Relaxed point defects in InGa3O6 (P-1)

Each is one defect in a periodic cell, named by the atoms that it adds and removes. Nearby atoms may have rearranged, and its site needn't be the most stable one. Unless it was free, the lattice is the bulk crystal's, which may come from another functional.

One Ga vacancy (Ga23In8O48, charge -1, atomic moments summing to 1.6 μB), relaxed in r2SCAN:
79
Lattice="-1.5567 7.6273 5.7472 7.8811 6.3026 0.0064 -7.8362 4.9696 -5.7348" pbc="T T T"
O -3.185 9.15 -5.328
Ga -3.072 7.162 -4.726
In -6.244 7.189 -4.572
O -1.555 11.533 -4.438
O -6.234 5.112 -4.209
Ga -3.099 10.547 -4.062
Ga 0 10.568 -4.09
O -1.676 7.492 -3.462
O -4.479 7.666 -3.457
O -7.945 7.458 -3.395
O 3.332 9.912 -2.363
O -6.398 10.033 -2.351
O -0.132 9.995 -2.354
O -1.673 3.693 -2.349
O -2.961 10.077 -2.297
Ga -1.721 7.074 -1.658
Ga 1.584 6.989 -1.649
Ga 4.68 7.099 -1.644
Ga -3.042 13.216 -1.643
Ga 0.142 13.326 -1.599
O -0.062 6.171 -1.499
O -4.677 12.371 -1.46
O 1.713 12.411 -1.372
O -3.167 5.991 -1.289
O 3.172 6.037 -1.324
O -1.45 12.328 -1.297
In 1.6 10.316 -1.227
Ga -3.13 4.045 -1.127
In -0.015 4.089 -1.121
In -4.693 10.198 -1.134
Ga -7.818 10.362 -1.08
Ga -1.512 10.374 -1.03
O -1.511 8.448 -0.387
O -3.16 14.616 -0.378
O 0.088 14.756 -0.39
O -0.038 2.023 -0.327
O 1.531 8.31 -0.334
O 4.813 8.432 -0.349
O -4.76 8.27 -0.163
Ga -4.697 6.298 0.003
O 3.249 10.628 0.177
O -3.043 10.587 0.347
O -1.473 16.873 0.34
O -1.599 4.141 0.404
O 1.649 4.28 0.391
O 0 10.448 0.4
O -6.324 10.466 0.363
Ga 0.001 8.522 1.043
Ga 6.308 8.535 1.093
In 3.182 8.699 1.147
In -1.496 14.808 1.135
Ga 1.619 14.852 1.141
In -3.112 8.582 1.24
O -0.061 6.569 1.311
O -4.683 12.86 1.337
O 1.654 12.906 1.302
O -3.223 6.486 1.386
O 3.165 6.526 1.473
O -1.448 12.726 1.513
Ga -1.653 5.57 1.613
Ga 1.531 5.68 1.656
Ga -6.19 11.798 1.658
Ga 0.21 11.821 1.672
Ga -3.094 11.908 1.662
O 1.45 8.821 2.31
O -1.379 8.902 2.367
O 4.888 8.864 2.365
O -4.843 8.986 2.377
O 0.162 15.205 2.363
O 6.434 11.438 3.409
O 2.968 11.231 3.47
O 0.164 11.404 3.476
Ga -1.511 8.328 4.103
Ga 1.587 8.35 4.075
O 4.723 13.785 4.222
O 0.045 7.364 4.451
In 4.733 11.708 4.585
Ga 1.561 11.735 4.739
O 1.674 9.747 5.341

One Ga vacancy (Ga23In8O48, charge +1), loosely relaxed in r2SCAN:
79
Lattice="-1.5567 7.6273 5.7472 7.8811 6.3026 0.0064 -7.8362 4.9696 -5.7348" pbc="T T T"
O -3.176 9.096 -5.35
In -6.311 7.163 -4.748
O -1.537 11.532 -4.427
O -6.184 5.188 -4.118
Ga -3.041 10.481 -4.086
Ga 0.04 10.612 -4.071
O -7.933 7.509 -3.49
O -1.769 7.541 -3.52
O -1.663 3.598 -2.358
O -2.96 10.037 -2.308
O 3.34 9.976 -2.277
O -6.399 10.068 -2.325
O -0.028 10.124 -2.306
Ga -1.651 7.028 -1.724
Ga 1.638 7.044 -1.673
O -5.259 7.329 -1.658
Ga -3.048 13.267 -1.728
Ga -0.065 13.511 -1.695
O 0.027 6.179 -1.605
O -4.684 12.476 -1.476
O 3.215 6.098 -1.358
O 1.639 12.701 -1.352
O -1.482 12.354 -1.341
In -0.014 4.123 -1.152
O -2.951 5.954 -1.186
In -4.694 10.37 -1.158
Ga -3.073 4.133 -1.08
Ga -1.498 10.375 -1.072
In 1.667 10.421 -1.106
Ga -7.808 10.428 -1.031
O -1.46 8.44 -0.462
O -0.062 2.024 -0.411
O -4.924 8.208 -0.434
O 4.806 8.454 -0.414
O -3.078 14.628 -0.432
O 0.073 14.782 -0.359
O 1.537 8.343 -0.348
O -6.139 14.672 -0.268
O -3.073 10.517 0.309
O -1.544 4.114 0.406
O 1.712 4.244 0.386
O -6.302 10.487 0.378
O -0.003 10.487 0.369
O 3.225 10.575 0.374
O -1.452 16.916 0.368
Ga -4.508 14.706 0.816
In -3.078 8.41 1.001
Ga 0.026 8.512 1.002
Ga 6.291 8.509 0.998
In 3.191 8.53 1.104
Ga 1.543 14.806 1.073
In -1.516 14.844 1.172
O -0.007 6.538 1.266
O -4.676 12.854 1.352
O 1.546 12.853 1.376
O 3.202 6.442 1.495
O -1.526 12.728 1.488
O -3.105 6.406 1.615
Ga -1.507 5.48 1.658
Ga 1.557 5.627 1.659
Ga -6.182 11.797 1.71
Ga -3.126 11.815 1.666
Ga 0.055 11.783 1.715
Ga 3.122 11.898 1.673
O -4.804 8.831 2.163
O -1.411 8.861 2.242
O 1.458 8.841 2.279
O 4.9 8.884 2.289
O 0.178 15.254 2.333
O 3.025 11.326 3.44
O 0.185 11.332 3.501
O 6.501 11.369 3.459
Ga -1.533 8.355 3.988
Ga 1.556 8.412 4.046
Ga 3.16 14.79 3.984
O 4.722 13.828 4.23
O 0.028 7.428 4.456
In 4.76 11.755 4.563
Ga 1.639 11.787 4.689

One Ga vacancy (Ga23In8O48, charge +3), loosely relaxed in r2SCAN:
79
Lattice="-1.5567 7.6273 5.7472 7.8811 6.3026 0.0064 -7.8362 4.9696 -5.7348" pbc="T T T"
O -3.205 9.07 -5.338
In -6.332 7.144 -4.789
O -1.575 11.502 -4.471
O -6.231 5.197 -4.078
Ga -3.072 10.459 -4.077
Ga -0.001 10.606 -4.068
O -7.973 7.507 -3.588
O -1.758 7.573 -3.524
O -1.751 3.704 -2.345
O -6.417 9.983 -2.297
O 3.282 10.045 -2.27
O -2.949 10.069 -2.287
O -0.094 10.088 -2.308
O -4.162 6.708 -2.069
Ga -0.498 14.027 -1.869
Ga -1.561 7.224 -1.742
Ga -3.154 13.236 -1.737
Ga 1.618 6.975 -1.645
O -0.045 6.188 -1.533
O -4.761 12.451 -1.46
O -1.503 12.489 -1.385
O 3.189 6.04 -1.328
O -3.073 6.089 -1.334
In -0.04 4.104 -1.178
O -5.19 7.051 -1.152
In -4.695 10.357 -1.167
Ga -3.153 4.001 -1.062
In 1.584 10.298 -1.103
Ga -7.769 10.439 -0.958
Ga -1.519 10.488 -1.045
O -0.116 2.024 -0.432
O -4.805 8.231 -0.381
O 4.764 8.389 -0.419
O -1.488 8.47 -0.392
O -3.105 14.607 -0.424
O 1.5 8.284 -0.322
O -6.173 14.678 -0.302
O 0.129 14.765 -0.325
O -1.664 4.147 0.325
O -0.026 10.509 0.348
O -3.084 10.562 0.324
O 3.207 10.57 0.32
O 1.661 4.23 0.377
O -6.284 10.476 0.413
O -1.444 16.904 0.353
Ga -4.537 14.736 0.819
Ga -0.002 8.486 1.039
Ga 6.242 8.466 0.951
In -3.071 8.473 1.117
In 3.154 8.498 1.121
Ga 1.557 14.803 1.134
In -1.509 14.828 1.168
O 1.566 12.842 1.299
O -0.052 6.508 1.373
O -4.718 12.907 1.374
O -3.086 6.384 1.548
O 3.165 6.417 1.535
O -1.541 12.741 1.519
Ga -1.525 5.405 1.693
Ga 1.529 5.581 1.683
Ga -6.213 11.83 1.7
Ga 0.053 11.81 1.689
Ga -3.162 11.873 1.661
Ga 3.127 11.878 1.664
O -4.816 8.836 2.234
O -1.399 8.914 2.293
O 1.432 8.87 2.277
O 4.871 8.883 2.278
O 0.166 15.216 2.372
O 3.029 11.321 3.427
O 6.539 11.045 3.483
O 0.161 11.362 3.478
Ga -1.546 8.335 4.012
Ga 1.512 8.415 4.033
Ga 3.144 14.684 4.02
O 4.737 13.748 4.184
O 0.004 7.393 4.461
In 4.753 11.697 4.585
Ga 1.612 11.737 4.683

One Ga vacancy (Ga23In8O48, charge -2, atomic moments summing to 0.8 μB), loosely relaxed in r2SCAN:
79
Lattice="-1.5567 7.6273 5.7472 7.8811 6.3026 0.0064 -7.8362 4.9696 -5.7348" pbc="T T T"
O -3.162 9.162 -5.35
Ga -3.116 7.201 -4.663
In -6.204 7.221 -4.504
O -1.559 11.528 -4.438
O -6.242 5.107 -4.204
Ga -3.105 10.529 -4.076
Ga -0.004 10.565 -4.107
O -4.484 7.692 -3.452
O -7.947 7.453 -3.383
O -1.664 7.509 -3.442
O 3.34 9.921 -2.364
O -0.129 10.008 -2.357
O -6.411 10.051 -2.356
O -1.659 3.694 -2.346
O -2.956 10.111 -2.295
Ga -1.724 7.071 -1.655
Ga 1.582 6.981 -1.65
Ga 4.678 7.078 -1.643
Ga -3.043 13.225 -1.628
Ga 0.144 13.327 -1.592
O -0.067 6.166 -1.499
O -4.677 12.368 -1.459
O 1.713 12.404 -1.362
O -3.151 5.977 -1.259
O 3.162 6.036 -1.332
O -1.445 12.334 -1.279
In 1.606 10.306 -1.231
Ga -3.12 4.03 -1.122
In 0.003 4.079 -1.107
In -4.7 10.188 -1.149
Ga -7.835 10.377 -1.086
Ga -1.512 10.382 -1.035
O 4.811 8.422 -0.351
O -1.512 8.451 -0.383
O 0.093 14.765 -0.394
O -0.027 2.022 -0.307
O 1.531 8.308 -0.337
O -3.153 14.595 -0.346
O -4.753 8.273 -0.17
Ga -4.696 6.298 0.001
O 3.242 10.623 0.182
O -1.485 16.875 0.319
O -1.604 4.133 0.406
O 1.643 4.3 0.362
O 0.002 10.447 0.395
O -6.323 10.475 0.363
O -3.042 10.589 0.35
Ga 0.001 8.515 1.048
Ga 6.322 8.521 1.098
In -1.513 14.818 1.12
Ga 1.608 14.866 1.135
In -3.116 8.593 1.245
In 3.188 8.712 1.162
O -0.067 6.563 1.291
O -4.673 12.861 1.347
O 1.639 12.922 1.268
O -3.223 6.496 1.369
O 3.165 6.53 1.473
O -1.442 12.731 1.512
Ga -1.657 5.571 1.604
Ga 1.531 5.673 1.642
Ga -6.189 11.818 1.655
Ga 0.215 11.825 1.669
Ga -3.091 11.916 1.662
O 1.444 8.787 2.309
O 4.9 8.846 2.369
O -1.381 8.891 2.369
O -4.852 8.976 2.376
O 0.148 15.204 2.359
O 6.434 11.444 3.395
O 2.974 11.203 3.478
O 0.155 11.387 3.457
Ga -1.507 8.332 4.12
Ga 1.594 8.371 4.091
O 4.732 13.789 4.216
O 0.048 7.37 4.451
In 4.69 11.674 4.517
Ga 1.608 11.693 4.678
O 1.648 9.731 5.374

One Ga vacancy (Ga23In8O48, atomic moments summing to 0.9 μB), loosely relaxed in r2SCAN:
79
Lattice="-1.5567 7.6273 5.7472 7.8811 6.3026 0.0064 -7.8362 4.9696 -5.7348" pbc="T T T"
O -3.182 9.084 -5.328
In -6.307 7.183 -4.688
O -1.561 11.545 -4.412
O -6.258 5.133 -4.274
Ga -3.056 10.484 -4.072
Ga -0.007 10.585 -4.076
Ga -4.663 4.205 -4.033
O -1.74 7.536 -3.506
O -7.98 7.556 -3.509
O -5.335 6.667 -2.554
O -1.675 3.654 -2.338
O -6.396 10.031 -2.33
O 3.313 10.034 -2.269
O -2.944 10.06 -2.3
O -0.042 10.098 -2.309
Ga 1.657 7.035 -1.677
Ga -1.648 7.058 -1.699
Ga 4.727 7.138 -1.671
Ga -3.048 13.223 -1.701
Ga -0.067 13.578 -1.725
O 0.032 6.195 -1.576
O 1.643 12.622 -1.606
O -4.688 12.426 -1.473
O 3.214 6.072 -1.309
O -1.441 12.374 -1.341
In -0.014 4.13 -1.133
Ga -3.096 4.173 -1.08
O -2.946 5.991 -1.147
In -4.689 10.287 -1.117
In 1.639 10.382 -1.081
Ga -7.793 10.432 -1.019
Ga -1.5 10.391 -1.046
O -0.059 2.039 -0.402
O -1.445 8.461 -0.436
O 4.8 8.467 -0.369
O -3.084 14.603 -0.421
O 0.094 14.782 -0.364
O 1.547 8.328 -0.334
O -6.143 14.664 -0.261
O -4.811 8.401 -0.235
O -2.996 10.616 0.315
O -1.559 4.137 0.415
O 1.71 4.251 0.392
O 0.013 10.496 0.388
O -6.361 10.557 0.38
O 3.224 10.583 0.377
O -1.49 16.886 0.368
Ga -4.501 14.712 0.833
In -3.135 8.467 1.025
Ga -0.002 8.512 1.021
Ga 6.27 8.533 1.005
In 3.183 8.549 1.137
Ga 1.676 14.847 1.051
In -1.471 14.848 1.18
O -0.007 6.545 1.287
O 1.568 12.845 1.302
O -4.692 12.876 1.378
O 3.196 6.452 1.495
O -1.505 12.756 1.523
Ga -1.511 5.498 1.673
Ga 1.557 5.629 1.672
O -3.097 6.431 1.661
Ga 0.076 11.812 1.718
Ga -3.121 11.859 1.682
Ga 3.139 11.922 1.661
O 1.445 8.848 2.3
O -4.795 8.902 2.326
O -1.437 8.873 2.257
O 4.885 8.89 2.326
O 0.237 15.219 2.326
O 3.017 11.335 3.435
O 6.511 11.347 3.466
O 0.184 11.355 3.503
Ga -1.54 8.362 4.007
Ga 1.563 8.385 4.068
O 4.738 13.802 4.3
O 0.018 7.408 4.399
In 4.762 11.72 4.549
Ga 1.633 11.769 4.707

One Ga vacancy (Ga23In8O48, charge +2, atomic moments summing to 0.8 μB), loosely relaxed in r2SCAN:
79
Lattice="-1.5567 7.6273 5.7472 7.8811 6.3026 0.0064 -7.8362 4.9696 -5.7348" pbc="T T T"
O -3.181 9.086 -5.345
In -6.324 7.161 -4.761
O -1.544 11.516 -4.449
O -6.205 5.178 -4.146
Ga -3.045 10.471 -4.075
Ga 0.028 10.601 -4.065
O -7.947 7.539 -3.512
O -1.79 7.519 -3.495
O -1.699 3.668 -2.351
O -6.402 10.036 -2.326
O -2.946 10.028 -2.295
O -0.037 10.1 -2.303
O 3.34 10.055 -2.271
Ga 1.64 7.035 -1.658
Ga -1.58 7.124 -1.716
Ga -3.036 13.263 -1.729
Ga -0.049 13.543 -1.718
O 0.011 6.184 -1.566
O -5.183 7.312 -1.635
O -4.672 12.466 -1.477
O 1.656 12.716 -1.391
O 3.207 6.079 -1.343
O -1.458 12.372 -1.345
In -0.009 4.105 -1.164
In -4.695 10.356 -1.166
O -2.962 5.985 -1.134
Ga -1.493 10.403 -1.058
In 1.65 10.424 -1.095
Ga -3.092 4.014 -1.046
Ga -7.803 10.42 -1.027
O -0.086 2.018 -0.419
O -4.906 8.195 -0.431
O 4.802 8.412 -0.418
O -1.475 8.454 -0.428
O -3.085 14.616 -0.418
O 0.072 14.785 -0.354
O 1.537 8.344 -0.34
O -6.146 14.673 -0.286
O -3.079 10.546 0.319
O -1.586 4.132 0.369
O 1.703 4.24 0.376
O -6.295 10.476 0.381
O -0.009 10.493 0.37
O 3.25 10.563 0.356
O -1.46 16.902 0.373
Ga -4.53 14.715 0.799
Ga 0.037 8.516 1.023
Ga 6.287 8.493 0.996
In -3.076 8.482 1.065
In 3.184 8.516 1.123
Ga 1.534 14.798 1.074
In -1.514 14.842 1.173
O -0.003 6.54 1.283
O -3.08 6.398 1.412
O 1.557 12.849 1.358
O -4.704 12.885 1.382
O 3.2 6.43 1.507
O -1.529 12.739 1.509
Ga -1.486 5.468 1.669
Ga 1.556 5.611 1.66
Ga -6.201 11.799 1.693
Ga 0.058 11.795 1.708
Ga -3.144 11.857 1.657
Ga 3.137 11.901 1.653
O -4.822 8.833 2.18
O -1.395 8.882 2.265
O 1.463 8.863 2.29
O 4.903 8.885 2.284
O 0.173 15.243 2.349
O 3.047 11.355 3.422
O 0.184 11.342 3.491
O 6.489 11.363 3.46
Ga -1.517 8.333 4.003
Ga 1.567 8.397 4.048
Ga 3.154 14.74 3.986
O 4.732 13.794 4.152
O 0.04 7.408 4.45
In 4.761 11.738 4.588
Ga 1.637 11.776 4.68
